Relaxed crystal structures

In15SnO24 (R-3), relaxed in r2SCAN:
{"group": "R-3", "cell": {"a": 14.375, "c": 8.834}, "sites": [["In", "9d", 0.5, 0, 0.5], ["In", "18f", 0.0122, 0.2398, 0.5218], ["In", "18f", 0.0716, 0.8944, 0.1439], ["Sn", "3b", 0, 0, 0.5], ["O", "18f", 0.0009, 0.7297, 0.2379], ["O", "18f", 0.0105, 0.5277, 0.2531], ["O", "18f", 0.0635, 0.8987, 0.8921], ["O", "18f", 0.0701, 0.1468, 0.3836]]}

InWO4 (Cmmm), relaxed in r2SCAN:
{"group": "Cmmm", "cell": {"a": 6.642, "b": 6.758, "c": 3.23}, "sites": [["In", "2a", 0, 0, 0], ["W", "2c", 0.5, 0, 0.5], ["O", "4h", 0.2147, 0, 0.5], ["O", "4i", 0, 0.3185, 0]]}

InWO4 (P-1), relaxed in r2SCAN:
{"group": "P-1", "cell": {"a": 4.898, "b": 5.713, "c": 5.133, "alpha": 88, "beta": 93.88, "gamma": 90.89}, "sites": [["In", "2i", 0.5112, 0.6601, 0.2359], ["W", "2i", -0.0141, 0.1357, 0.2815], ["O", "2i", 0.245, 0.8748, 0.4246], ["O", "2i", 0.8014, 0.8953, 0.0726], ["O", "2i", 0.2446, 0.3549, 0.3899], ["O", "2i", 0.7358, 0.3682, 0.1136]]}

CaIn5O8 (P4332), relaxed in r2SCAN:
{"group": "P4_332", "cell": {"a": 9.233}, "sites": [["Ca", "4b", 0.625, 0.625, 0.625], ["In", "12d", 0.125, 0.3745, 0.8755], ["In", "8c", 0.9979, 0.9979, 0.9979], ["O", "8c", 0.386, 0.386, 0.386], ["O", "24e", 0.1122, 0.1276, 0.3866]]}

InWO4 (P-3m1), relaxed in r2SCAN:
{"group": "P-3m1", "cell": {"a": 5.877, "c": 7.345}, "sites": [["In", "1a", 0, 0, 0], ["In", "1b", 0, 0, 0.5], ["W", "2d", "1/3", "2/3", 0.2478], ["O", "2d", "1/3", "2/3", 0.0114], ["O", "6i", 0.1663, 0.8337, 0.324]]}

InWO4 (P-1), relaxed in r2SCAN:
{"group": "P-1", "cell": {"a": 11.966, "b": 5.816, "c": 5.012, "alpha": 89.92, "beta": 88.44, "gamma": 92.16}, "sites": [["In", "2i", 0.499, 0.6875, 0.2504], ["In", "2i", 0.9331, 0.7043, 0.2165], ["W", "2i", 0.7094, 0.1992, 0.2207], ["W", "2i", 0.7057, 0.8414, 0.7255], ["O", "2i", 0.7828, 0.9249, 0.4033], ["O", "2i", 0.6147, 0.1137, 0.5363], ["O", "2i", 0.611, 0.9066, 0.0353], ["O", "2i", 0.7816, 0.1191, 0.9087], ["O", "2i", 0.8046, 0.4015, 0.3436], ["O", "2i", 0.5997, 0.6311, 0.5938], ["O", "2i", 0.5996, 0.3868, 0.0936], ["O", "2i", 0.805, 0.664, 0.8529]]}
